Relaxed structures from a DFT study of Ta(N(CH3)2)4 adsorbed on Al-terminated Al3Ta(110)

They can include metastable forms and reference structures, such as a clean host or a free molecule. Learned potentials proposed many of the starting structures, and made any amorphous part.

A slab (Al88C8H24N4Ta25), relaxed in rev-vdW-DF2 with the first 64 atoms held:
149
Lattice="13.8361 0 0 -3.2695 13.4442 0 0 0 27.5" pbc="T T F"
Al 2.39 0.84 6
Al 9.308 0.84 6
Al 0.252 2.521 6
Al 7.17 2.521 6
Al 5.032 4.201 6
Al 11.95 4.201 6
Al 2.893 5.882 6
Al 9.811 5.882 6
Al 0.755 7.562 6
Al 7.673 7.562 6
Al -1.383 9.243 6
Al 5.535 9.243 6
Al 3.397 10.923 6
Al 10.315 10.923 6
Al 1.259 12.604 6
Al 8.177 12.604 6
Al 0 0 7.36
Ta 6.918 0 7.36
Al 4.78 1.681 7.36
Ta 11.698 1.681 7.36
Ta 2.642 3.361 7.36
Al 9.56 3.361 7.36
Al 0.503 5.042 7.36
Ta 7.421 5.042 7.36
Ta -1.635 6.722 7.36
Al 5.283 6.722 7.36
Ta 3.145 8.403 7.36
Al 10.063 8.403 7.36
Al 1.007 10.083 7.36
Ta 7.925 10.083 7.36
Ta -1.131 11.764 7.36
Al 5.787 11.764 7.36
Al 2.39 0.84 8.72
Al 9.308 0.84 8.72
Al 0.252 2.521 8.72
Al 7.17 2.521 8.72
Al 5.032 4.201 8.72
Al 11.95 4.201 8.72
Al 2.893 5.882 8.72
Al 9.811 5.882 8.72
Al 0.755 7.562 8.72
Al 7.673 7.562 8.72
Al -1.383 9.243 8.72
Al 5.535 9.243 8.72
Al 3.397 10.923 8.72
Al 10.315 10.923 8.72
Al 1.259 12.604 8.72
Al 8.177 12.604 8.72
Ta 0 0 10.079
Al 6.918 0 10.079
Ta 4.78 1.681 10.079
Al 11.698 1.681 10.079
Al 2.642 3.361 10.079
Ta 9.56 3.361 10.079
Ta 0.503 5.042 10.079
Al 7.421 5.042 10.079
Al -1.635 6.722 10.079
Ta 5.283 6.722 10.079
Al 3.145 8.403 10.079
Ta 10.063 8.403 10.079
Ta 1.007 10.083 10.079
Al 7.925 10.083 10.079
Al -1.131 11.764 10.079
Ta 5.787 11.764 10.079
Al 2.389 0.836 11.416
Al 9.307 0.836 11.398
Al 0.253 2.519 11.412
Al 5.041 4.21 11.381
Al 11.948 4.198 11.387
Al 2.895 5.885 11.387
Al 9.802 5.873 11.381
Al 0.754 7.564 11.412
Al -1.383 9.247 11.416
Al 5.536 9.248 11.398
Al 3.398 10.926 11.412
Al 10.314 10.921 11.416
Al 1.259 12.606 11.416
Al 8.175 12.601 11.412
Al 7.172 2.525 11.454
Al 7.671 7.558 11.455
Ta 6.93 0.006 12.786
Ta 11.707 1.673 12.78
Ta 2.645 3.367 12.778
Ta 12.198 6.716 12.778
Ta 3.136 8.41 12.78
Ta 7.913 10.077 12.787
Ta -1.131 11.764 12.791
Al 4.796 1.691 12.994
Al 9.556 3.31 12.99
Al 0.503 5.042 12.977
Ta 7.421 5.041 12.965
Al 5.287 6.773 12.991
Al 10.047 8.392 12.995
Al 1.002 10.086 13.009
Al 5.787 11.764 12.982
Al -3.265 13.441 13.009
Al 9.327 0.795 14.014
Al 4.967 4.228 13.973
Al 11.998 4.187 13.991
Al 2.845 5.896 13.991
Al 9.876 5.855 13.973
Al 5.516 9.288 14.015
Al 3.388 10.945 14.049
Al 8.186 12.582 14.049
Al 2.397 0.843 14.056
Al 0.265 2.516 14.054
Al 0.742 7.567 14.054
Al -1.39 9.24 14.056
Al 10.313 10.914 14.056
Al 1.26 12.613 14.056
Al 7.161 2.471 14.229
Al 7.682 7.612 14.23
H 10.312 3.334 15.83
H 4.532 6.748 15.832
Ta 7.422 5.04 15.884
N 6.958 2.759 16.188
H 4.82 3.006 16.218
H 10.022 7.075 16.218
N 7.884 7.322 16.189
H 5.382 1.313 16.257
H 9.461 8.768 16.263
H 8.906 1.977 16.589
C 5.6 2.338 16.612
C 9.242 7.742 16.615
H 5.936 8.105 16.59
C 10.318 3.901 16.772
H 11.208 4.566 16.774
H 3.636 5.516 16.775
C 4.526 6.18 16.773
N 9.102 4.674 16.942
N 5.741 5.406 16.942
H 7.571 0.873 16.957
C 7.887 1.932 16.985
C 6.956 8.149 16.987
H 7.272 9.207 16.962
H 10.454 3.18 17.601
H 4.39 6.9 17.604
H 5.522 2.331 17.712
H 9.32 7.745 17.715
H 7.904 2.254 18.044
H 6.937 7.824 18.045
C 5.78 4.899 18.315
C 9.062 5.177 18.316
H 6.603 4.189 18.471
H 8.238 5.886 18.473
H 4.836 4.379 18.56
H 10.005 5.698 18.563
H 8.945 4.343 19.036
H 5.897 5.731 19.038

A slab (Al88C8H24N4Ta25), relaxed in rev-vdW-DF2 with the first 64 atoms held:
149
Lattice="13.8361 0 0 -3.2695 13.4442 0 0 0 27.5" pbc="T T F"
Al 2.39 0.84 6
Al 9.308 0.84 6
Al 0.252 2.521 6
Al 7.17 2.521 6
Al 5.032 4.201 6
Al 11.95 4.201 6
Al 2.893 5.882 6
Al 9.811 5.882 6
Al 0.755 7.562 6
Al 7.673 7.562 6
Al -1.383 9.243 6
Al 5.535 9.243 6
Al 3.397 10.923 6
Al 10.315 10.923 6
Al 1.259 12.604 6
Al 8.177 12.604 6
Al 0 0 7.36
Ta 6.918 0 7.36
Al 4.78 1.681 7.36
Ta 11.698 1.681 7.36
Ta 2.642 3.361 7.36
Al 9.56 3.361 7.36
Al 0.503 5.042 7.36
Ta 7.421 5.042 7.36
Ta -1.635 6.722 7.36
Al 5.283 6.722 7.36
Ta 3.145 8.403 7.36
Al 10.063 8.403 7.36
Al 1.007 10.083 7.36
Ta 7.925 10.083 7.36
Ta -1.131 11.764 7.36
Al 5.787 11.764 7.36
Al 2.39 0.84 8.72
Al 9.308 0.84 8.72
Al 0.252 2.521 8.72
Al 7.17 2.521 8.72
Al 5.032 4.201 8.72
Al 11.95 4.201 8.72
Al 2.893 5.882 8.72
Al 9.811 5.882 8.72
Al 0.755 7.562 8.72
Al 7.673 7.562 8.72
Al -1.383 9.243 8.72
Al 5.535 9.243 8.72
Al 3.397 10.923 8.72
Al 10.315 10.923 8.72
Al 1.259 12.604 8.72
Al 8.177 12.604 8.72
Ta 0 0 10.079
Al 6.918 0 10.079
Ta 4.78 1.681 10.079
Al 11.698 1.681 10.079
Al 2.642 3.361 10.079
Ta 9.56 3.361 10.079
Ta 0.503 5.042 10.079
Al 7.421 5.042 10.079
Al -1.635 6.722 10.079
Ta 5.283 6.722 10.079
Al 3.145 8.403 10.079
Ta 10.063 8.403 10.079
Ta 1.007 10.083 10.079
Al 7.925 10.083 10.079
Al -1.131 11.764 10.079
Ta 5.787 11.764 10.079
Al 2.389 0.839 11.402
Al 9.319 0.85 11.421
Al 0.241 2.511 11.419
Al 7.17 2.522 11.403
Al 5.03 4.202 11.409
Al 2.89 5.881 11.415
Al 9.814 5.88 11.371
Al 0.753 7.556 11.413
Al 7.676 7.565 11.414
Al -1.386 9.24 11.414
Al 5.538 9.249 11.413
Al 3.4 10.924 11.415
Al 10.312 10.925 11.371
Al 1.261 12.604 11.409
Al 11.945 4.194 11.454
Al 8.182 12.611 11.454
Ta 6.923 0.006 12.781
Ta 2.638 3.354 12.78
Ta 7.415 5.048 12.779
Ta 12.184 6.705 12.783
Ta 3.145 8.402 12.795
Ta 7.943 10.1 12.783
Ta -1.124 11.756 12.779
Ta 11.698 1.681 12.893
Al 4.781 1.68 12.993
Al 9.563 3.392 12.98
Al 0.48 5.018 13.022
Al 5.283 6.727 13.008
Al 10.063 8.402 12.977
Al 1.008 10.078 13.008
Al 5.812 11.788 13.023
Al 10.564 13.413 12.981
Al 2.408 0.826 14.029
Al 7.153 2.534 14.03
Al 5.023 4.203 14.046
Al 2.889 5.874 14.05
Al 9.78 5.935 13.966
Al 7.663 7.59 14.05
Al -1.372 9.214 14.05
Al 3.403 10.931 14.05
Al 10.347 10.869 13.964
Al 1.268 12.602 14.046
Al 9.29 0.853 14.058
Al 0.273 2.508 14.056
Al 0.747 7.552 14.051
Al 5.544 9.253 14.051
Al 11.934 4.191 14.21
Al 8.194 12.614 14.211
Ta 11.711 1.679 15.954
H 9.489 4.026 16.13
N 11.626 4.012 16.14
N 8.511 12.79 16.141
H 10.647 12.752 16.141
H 0.943 2.788 16.342
H 10.259 5.648 16.286
H 9.859 11.136 16.272
H 8.633 0.615 16.361
H -0.164 4.513 16.468
H 6.458 12.318 16.472
C 10.336 4.571 16.572
C 9.792 12.211 16.57
H -1.313 5.824 16.806
H 7.588 10.989 16.803
C 12.68 4.731 16.883
C 7.448 12.083 16.884
H 1.508 1.323 17.173
H 8.103 2.078 17.219
C 0.774 2.156 17.226
C 8.821 1.231 17.252
N 10.195 1.701 17.322
N 13.245 1.658 17.301
H 10.235 4.557 17.667
H 9.887 12.206 17.666
H 12.676 4.453 17.953
H 7.458 12.359 17.954
H 8.565 0.618 18.141
H 1.026 2.76 18.12
C 13.116 1.03 18.621
C 10.351 2.309 18.648
H 12.171 0.488 18.724
H 11.301 2.845 18.742
H 0.11 0.322 18.805
H 9.529 3.018 18.858
H 10.306 1.535 19.439
H 13.172 1.793 19.421

A slab (Al88C8H24N4Ta25), relaxed in rev-vdW-DF2 with the first 64 atoms held:
149
Lattice="13.8361 0 0 -3.2695 13.4442 0 0 0 27.5" pbc="T T F"
Al 2.39 0.84 6
Al 9.308 0.84 6
Al 0.252 2.521 6
Al 7.17 2.521 6
Al 5.032 4.201 6
Al 11.95 4.201 6
Al 2.893 5.882 6
Al 9.811 5.882 6
Al 0.755 7.562 6
Al 7.673 7.562 6
Al -1.383 9.243 6
Al 5.535 9.243 6
Al 3.397 10.923 6
Al 10.315 10.923 6
Al 1.259 12.604 6
Al 8.177 12.604 6
Al 0 0 7.36
Ta 6.918 0 7.36
Al 4.78 1.681 7.36
Ta 11.698 1.681 7.36
Ta 2.642 3.361 7.36
Al 9.56 3.361 7.36
Al 0.503 5.042 7.36
Ta 7.421 5.042 7.36
Ta -1.635 6.722 7.36
Al 5.283 6.722 7.36
Ta 3.145 8.403 7.36
Al 10.063 8.403 7.36
Al 1.007 10.083 7.36
Ta 7.925 10.083 7.36
Ta -1.131 11.764 7.36
Al 5.787 11.764 7.36
Al 2.39 0.84 8.72
Al 9.308 0.84 8.72
Al 0.252 2.521 8.72
Al 7.17 2.521 8.72
Al 5.032 4.201 8.72
Al 11.95 4.201 8.72
Al 2.893 5.882 8.72
Al 9.811 5.882 8.72
Al 0.755 7.562 8.72
Al 7.673 7.562 8.72
Al -1.383 9.243 8.72
Al 5.535 9.243 8.72
Al 3.397 10.923 8.72
Al 10.315 10.923 8.72
Al 1.259 12.604 8.72
Al 8.177 12.604 8.72
Ta 0 0 10.079
Al 6.918 0 10.079
Ta 4.78 1.681 10.079
Al 11.698 1.681 10.079
Al 2.642 3.361 10.079
Ta 9.56 3.361 10.079
Ta 0.503 5.042 10.079
Al 7.421 5.042 10.079
Al -1.635 6.722 10.079
Ta 5.283 6.722 10.079
Al 3.145 8.403 10.079
Ta 10.063 8.403 10.079
Ta 1.007 10.083 10.079
Al 7.925 10.083 10.079
Al -1.131 11.764 10.079
Ta 5.787 11.764 10.079
Al 2.389 0.836 11.416
Al 9.306 0.835 11.399
Al 0.253 2.519 11.411
Al 5.041 4.21 11.38
Al 11.948 4.198 11.387
Al 2.895 5.885 11.387
Al 9.802 5.873 11.38
Al 0.754 7.564 11.411
Al -1.382 9.247 11.416
Al 5.537 9.248 11.399
Al 3.398 10.926 11.412
Al 10.314 10.922 11.416
Al 1.259 12.606 11.416
Al 8.175 12.601 11.412
Al 7.172 2.525 11.455
Al 7.671 7.559 11.455
Ta 6.93 0.006 12.787
Ta 11.707 1.673 12.78
Ta 2.645 3.367 12.777
Ta 12.198 6.716 12.777
Ta 3.137 8.41 12.78
Ta 7.913 10.077 12.787
Ta -1.131 11.764 12.791
Al 4.795 1.692 12.993
Al 9.555 3.309 12.99
Al 0.503 5.042 12.978
Ta 7.421 5.041 12.965
Al 5.288 6.774 12.989
Al 10.048 8.391 12.994
Al 1.002 10.086 13.009
Al 5.787 11.764 12.983
Al -3.265 13.441 13.009
Al 9.326 0.795 14.016
Al 4.966 4.23 13.971
Al 11.997 4.186 13.992
Al 2.846 5.897 13.992
Al 9.876 5.853 13.971
Al 5.517 9.288 14.016
Al 3.388 10.944 14.049
Al 8.185 12.583 14.05
Al 2.396 0.844 14.056
Al 0.265 2.516 14.054
Al 0.742 7.567 14.054
Al -1.389 9.24 14.056
Al 10.313 10.914 14.057
Al 1.26 12.613 14.056
Al 7.158 2.47 14.23
Al 7.685 7.612 14.231
H 10.289 3.307 15.821
H 4.557 6.784 15.818
Ta 7.419 5.041 15.882
H 5.342 1.335 16.246
N 6.936 2.763 16.189
H 4.8 3.034 16.209
H 10.04 7.042 16.211
N 7.904 7.318 16.189
H 9.501 8.742 16.255
H 8.872 1.96 16.605
C 5.571 2.356 16.605
C 9.27 7.719 16.609
H 5.97 8.127 16.604
C 10.303 3.871 16.765
H 11.199 4.527 16.767
H 3.637 5.566 16.757
C 4.537 6.216 16.759
N 9.095 4.655 16.939
N 5.74 5.425 16.936
H 7.523 0.872 16.966
C 7.849 1.927 16.994
C 6.992 8.155 16.996
H 7.322 9.209 16.971
H 10.434 3.147 17.592
H 4.407 6.939 17.589
H 5.488 2.348 17.704
H 9.351 7.722 17.708
H 7.862 2.252 18.053
H 6.976 7.828 18.053
C 5.764 4.919 18.309
C 9.059 5.154 18.315
H 6.579 4.199 18.47
H 4.814 4.409 18.549
H 8.242 5.871 18.474
H 10.007 5.664 18.565
H 8.933 4.319 19.033
H 5.887 5.75 19.032
